Relaxed structures: P-3m1 PtSe2(0001) on Fm-3m Li2Te(111)

13 cells of PtSe2(0001) on 9 of Li2Te(111), with [2-750] along [10-1]; the film is strained by +2.3% and +2.3% in the plane and −3.3% along its normal. The learned potential PET-MAD placed the film on the substrate, for up to three pairs of terminations. DFT then relaxed up to 6 Å on each side of the interface, with the rest of the substrate held and the rest of the film rigid, and the same atoms of each slab alone.

The interface (90 Li, 39 Pt, 78 Se and 45 Te atoms), relaxed in r2SCAN+rVV10:
252
Lattice="13.7547 0 0 -6.8773 11.9119 0 0 0 46.08" pbc="T T F"
Li 2.299 1.327 7.126
Li 6.884 1.327 7.126
Li 11.469 1.327 7.126
Li 0.007 5.297 7.126
Li 4.592 5.297 7.126
Li 9.177 5.297 7.126
Li -2.286 9.268 7.126
Li 2.299 9.268 7.126
Li 6.884 9.268 7.126
Te 0.005 2.649 7.793
Te 4.59 2.649 7.793
Te 9.175 2.649 7.793
Te -2.288 6.619 7.793
Te 2.297 6.619 7.793
Te 6.882 6.619 7.793
Te -4.58 10.59 7.793
Te 0.005 10.59 7.793
Te 4.59 10.59 7.793
Li 0.007 0.005 8.759
Li 4.592 0.005 8.759
Li 9.177 0.005 8.759
Li -2.285 3.975 8.759
Li 2.3 3.975 8.759
Li 6.885 3.975 8.759
Li -4.577 7.946 8.759
Li 0.007 7.946 8.759
Li 4.592 7.946 8.759
Li -0.001 2.646 10.605
Li 4.584 2.646 10.605
Li 9.169 2.646 10.605
Li -2.293 6.617 10.605
Li 2.291 6.617 10.605
Li 6.876 6.617 10.605
Li -4.586 10.588 10.605
Li -0.001 10.588 10.605
Li 4.584 10.588 10.605
Te 0 0 11.542
Te 4.585 0 11.542
Te 9.17 0 11.542
Te -2.292 3.971 11.542
Te 2.292 3.971 11.542
Te 6.877 3.971 11.542
Te -4.585 7.941 11.542
Te 0 7.941 11.542
Te 4.585 7.941 11.542
Li 2.292 1.323 12.478
Li 6.877 1.323 12.478
Li 11.462 1.323 12.478
Li 0 5.294 12.478
Li 4.585 5.294 12.478
Li 9.17 5.294 12.478
Li -2.292 9.265 12.478
Li 2.292 9.265 12.478
Li 6.877 9.265 12.478
Li 0 0 14.35
Li 4.585 0 14.35
Li 9.17 0 14.35
Li -2.292 3.971 14.35
Li 2.292 3.971 14.35
Li 6.877 3.971 14.35
Li -4.585 7.941 14.35
Li 0 7.941 14.35
Li 4.585 7.941 14.35
Te 2.292 1.323 15.286
Te 6.877 1.323 15.286
Te 11.462 1.323 15.286
Te 0 5.294 15.286
Te 4.585 5.294 15.286
Te 9.17 5.294 15.286
Te -2.292 9.265 15.286
Te 2.292 9.265 15.286
Te 6.877 9.265 15.286
Li 0 2.647 16.222
Li 4.585 2.647 16.222
Li 9.17 2.647 16.222
Li -2.292 6.618 16.222
Li 2.292 6.618 16.222
Li 6.877 6.618 16.222
Li -4.585 10.588 16.222
Li 0 10.588 16.222
Li 4.585 10.588 16.222
Li 2.292 1.323 18.094
Li 6.877 1.323 18.094
Li 11.462 1.323 18.094
Li 0 5.294 18.094
Li 4.585 5.294 18.094
Li 9.17 5.294 18.094
Li -2.292 9.265 18.094
Li 2.292 9.265 18.094
Li 6.877 9.265 18.094
Te 4.579 2.644 19.016
Te 9.163 2.644 19.015
Te -0.003 2.655 19.015
Te -2.293 6.617 19.014
Te 2.298 6.616 19.016
Te 6.874 6.615 19.015
Te -4.586 10.591 19.014
Te 0.003 10.584 19.015
Te 4.587 10.592 19.016
Li 0.002 0.013 19.946
Li 11.45 3.967 19.949
Li 0.006 7.931 19.945
Li 9.165 7.942 19.932
Li -2.285 11.908 19.945
Li 2.291 3.972 19.966
Li 6.865 3.966 19.952
Li 4.585 7.948 19.954
Li 2.294 11.909 19.958
Li 4.561 2.64 21.812
Li 9.14 2.637 21.808
Li -0.004 2.676 21.81
Li -2.297 6.604 21.807
Li 2.309 6.605 21.812
Li 6.858 6.611 21.81
Li -4.585 10.603 21.807
Li 0.016 10.569 21.808
Li 4.593 10.6 21.809
Te 0.023 7.91 22.75
Te 9.157 7.942 22.734
Te 0.006 0.043 22.751
Te 2.285 3.977 22.783
Te 6.837 3.952 22.76
Te 11.424 3.966 22.758
Te 4.594 7.956 22.765
Te -2.279 11.896 22.752
Te 2.296 11.903 22.773
Li 11.443 1.334 23.539
Li 2.285 1.337 23.627
Li 6.88 1.292 23.568
Li -0.029 5.287 23.632
Li 4.582 5.292 23.629
Li 9.119 5.262 23.6
Li -2.259 9.243 23.578
Li 2.317 9.268 23.573
Li 6.873 9.317 23.601
Se 7.216 0.608 26.167
Se 10.969 1.507 26.157
Se 0.916 2.412 26.179
Se 4.589 3.354 26.177
Se 8.324 4.289 26.197
Se -1.719 5.197 26.205
Se 1.947 6.083 26.182
Se 5.665 6.977 26.206
Se -0.731 8.846 26.221
Se 2.994 9.723 26.165
Se 6.728 10.623 26.207
Se -3.365 11.583 26.226
Se -4.388 7.921 26.275
Pt 8.837 2.117 27.413
Pt -1.215 3.028 27.438
Pt 0.889 10.37 27.433
Pt 4.592 11.272 27.417
Pt 1.417 0.279 27.485
Pt 5.124 1.207 27.457
Pt 2.482 3.949 27.458
Pt 6.189 4.862 27.473
Pt 9.898 5.78 27.508
Pt -0.161 6.704 27.487
Pt 3.535 7.61 27.453
Pt 7.239 8.521 27.516
Pt -2.812 9.453 27.533
Se 13.027 0.888 28.691
Se 3.001 1.813 28.712
Se 6.736 2.708 28.693
Se 10.429 3.614 28.698
Se 0.365 4.557 28.706
Se 4.071 5.472 28.707
Se 7.777 6.366 28.747
Se 1.436 8.256 28.704
Se 5.102 9.148 28.709
Se -1.204 11.001 28.721
Se 2.485 11.898 28.665
Se -2.263 7.311 28.759
Se -4.947 10.064 28.761
Se 7.243 0.586 31.252
Se 10.946 1.502 31.252
Se 0.895 2.419 31.252
Se 4.598 3.335 31.252
Se 8.301 4.251 31.252
Se -1.75 5.168 31.252
Se 1.953 6.084 31.252
Se 5.656 7 31.252
Se -4.396 7.916 31.252
Se -0.692 8.833 31.252
Se 3.011 9.749 31.252
Se 6.714 10.665 31.252
Se -3.338 11.582 31.252
Pt 1.423 0.282 32.509
Pt 5.126 1.199 32.509
Pt 8.829 2.115 32.509
Pt -1.222 3.031 32.509
Pt 2.481 3.948 32.509
Pt 6.184 4.864 32.509
Pt 9.887 5.78 32.509
Pt -0.164 6.696 32.509
Pt 3.539 7.613 32.509
Pt 7.242 8.529 32.509
Pt -2.809 9.445 32.509
Pt 0.894 10.362 32.509
Pt 4.597 11.278 32.509
Se 13.062 0.893 33.764
Se 3.01 1.81 33.764
Se 6.713 2.726 33.764
Se 10.417 3.642 33.764
Se 0.365 4.559 33.764
Se 4.068 5.475 33.764
Se 7.771 6.391 33.764
Se -2.28 7.307 33.764
Se 1.423 8.224 33.764
Se 5.126 9.14 33.764
Se -4.925 10.056 33.764
Se -1.222 10.973 33.764
Se 2.481 11.889 33.764
Se 7.246 0.584 36.415
Se 10.95 1.5 36.415
Se 0.898 2.416 36.415
Se 4.601 3.333 36.415
Se 8.304 4.249 36.415
Se -1.747 5.165 36.415
Se 1.956 6.082 36.415
Se 5.659 6.998 36.415
Se -4.392 7.914 36.415
Se -0.689 8.831 36.415
Se 3.014 9.747 36.415
Se 6.717 10.663 36.415
Se -3.334 11.579 36.415
Pt 1.428 0.279 37.658
Pt 5.131 1.195 37.658
Pt 8.834 2.112 37.658
Pt -1.217 3.028 37.658
Pt 2.486 3.944 37.658
Pt 6.189 4.861 37.658
Pt 9.893 5.777 37.658
Pt -0.159 6.693 37.658
Pt 3.544 7.609 37.658
Pt 7.247 8.526 37.658
Pt -2.804 9.442 37.658
Pt 0.899 10.358 37.658
Pt 4.602 11.275 37.658
Se 13.066 0.89 38.917
Se 3.014 1.806 38.917
Se 6.718 2.723 38.917
Se 10.421 3.639 38.917
Se 0.369 4.555 38.917
Se 4.072 5.472 38.917
Se 7.776 6.388 38.917
Se -2.276 7.304 38.917
Se 1.427 8.22 38.917
Se 5.131 9.137 38.917
Se -4.921 10.053 38.917
Se -1.218 10.969 38.917
Se 2.485 11.886 38.917

The strained slab of P-3m1 PtSe2(0001) alone (39 Pt and 78 Se atoms), relaxed in r2SCAN+rVV10:
117
Lattice="13.7547 0 0 -6.8773 11.9119 0 0 0 25.92" pbc="T T F"
Se 7.244 0.586 6.55
Se 10.947 1.502 6.55
Se 0.896 2.418 6.55
Se 4.599 3.334 6.55
Se 8.302 4.251 6.55
Se -1.749 5.167 6.55
Se 1.954 6.083 6.55
Se 5.657 7 6.55
Se -4.394 7.916 6.55
Se -0.691 8.832 6.55
Se 3.012 9.749 6.55
Se 6.715 10.665 6.55
Se -3.336 11.581 6.55
Pt 1.424 0.28 7.809
Pt 5.128 1.197 7.809
Pt 8.831 2.113 7.809
Pt -1.221 3.029 7.809
Pt 2.482 3.946 7.809
Pt 6.186 4.862 7.809
Pt 9.889 5.778 7.809
Pt -0.163 6.694 7.809
Pt 3.541 7.611 7.809
Pt 7.244 8.527 7.809
Pt -2.808 9.443 7.809
Pt 0.895 10.36 7.809
Pt 4.599 11.276 7.809
Se 13.062 0.89 9.053
Se 3.011 1.807 9.053
Se 6.714 2.723 9.053
Se 10.417 3.639 9.053
Se 0.366 4.556 9.053
Se 4.069 5.472 9.053
Se 7.772 6.388 9.053
Se -2.28 7.304 9.053
Se 1.424 8.221 9.053
Se 5.127 9.137 9.053
Se -4.925 10.053 9.053
Se -1.221 10.97 9.053
Se 2.482 11.886 9.053
Se 7.24 0.596 11.704
Se 10.944 1.512 11.704
Se 0.892 2.429 11.704
Se 4.595 3.345 11.704
Se 8.299 4.261 11.704
Se -1.753 5.177 11.704
Se 1.95 6.094 11.704
Se 5.653 7.01 11.704
Se -4.398 7.926 11.704
Se -0.695 8.843 11.704
Se 3.008 9.759 11.704
Se 6.711 10.675 11.704
Se -3.34 11.591 11.704
Pt 1.42 0.292 12.962
Pt 5.124 1.208 12.962
Pt 8.827 2.125 12.962
Pt -1.225 3.041 12.962
Pt 2.478 3.957 12.962
Pt 6.182 4.874 12.962
Pt 9.885 5.79 12.962
Pt -0.167 6.706 12.962
Pt 3.537 7.623 12.962
Pt 7.24 8.539 12.962
Pt -2.812 9.455 12.962
Pt 0.891 10.371 12.962
Pt 4.595 11.288 12.962
Se 13.059 0.903 14.217
Se 3.008 1.819 14.217
Se 6.711 2.736 14.217
Se 10.414 3.652 14.217
Se 0.363 4.568 14.217
Se 4.066 5.485 14.217
Se 7.769 6.401 14.217
Se -2.283 7.317 14.217
Se 1.421 8.234 14.217
Se 5.124 9.15 14.217
Se -4.928 10.066 14.217
Se -1.224 10.982 14.217
Se 2.479 11.899 14.217
Se 7.244 0.594 16.868
Se 10.947 1.51 16.868
Se 0.896 2.426 16.868
Se 4.599 3.343 16.868
Se 8.302 4.259 16.868
Se -1.75 5.175 16.868
Se 1.954 6.091 16.868
Se 5.657 7.008 16.868
Se -4.395 7.924 16.868
Se -0.692 8.84 16.868
Se 3.012 9.757 16.868
Se 6.715 10.673 16.868
Se -3.337 11.589 16.868
Pt 1.426 0.289 18.111
Pt 5.129 1.205 18.111
Pt 8.832 2.122 18.111
Pt -1.22 3.038 18.111
Pt 2.484 3.954 18.111
Pt 6.187 4.87 18.111
Pt 9.89 5.787 18.111
Pt -0.161 6.703 18.111
Pt 3.542 7.619 18.111
Pt 7.245 8.536 18.111
Pt -2.807 9.452 18.111
Pt 0.897 10.368 18.111
Pt 4.6 11.285 18.111
Se 13.063 0.9 19.37
Se 3.012 1.816 19.37
Se 6.715 2.733 19.37
Se 10.418 3.649 19.37
Se 0.367 4.565 19.37
Se 4.07 5.481 19.37
Se 7.773 6.398 19.37
Se -2.278 7.314 19.37
Se 1.425 8.23 19.37
Se 5.128 9.147 19.37
Se -4.923 10.063 19.37
Se -1.22 10.979 19.37
Se 2.483 11.896 19.37
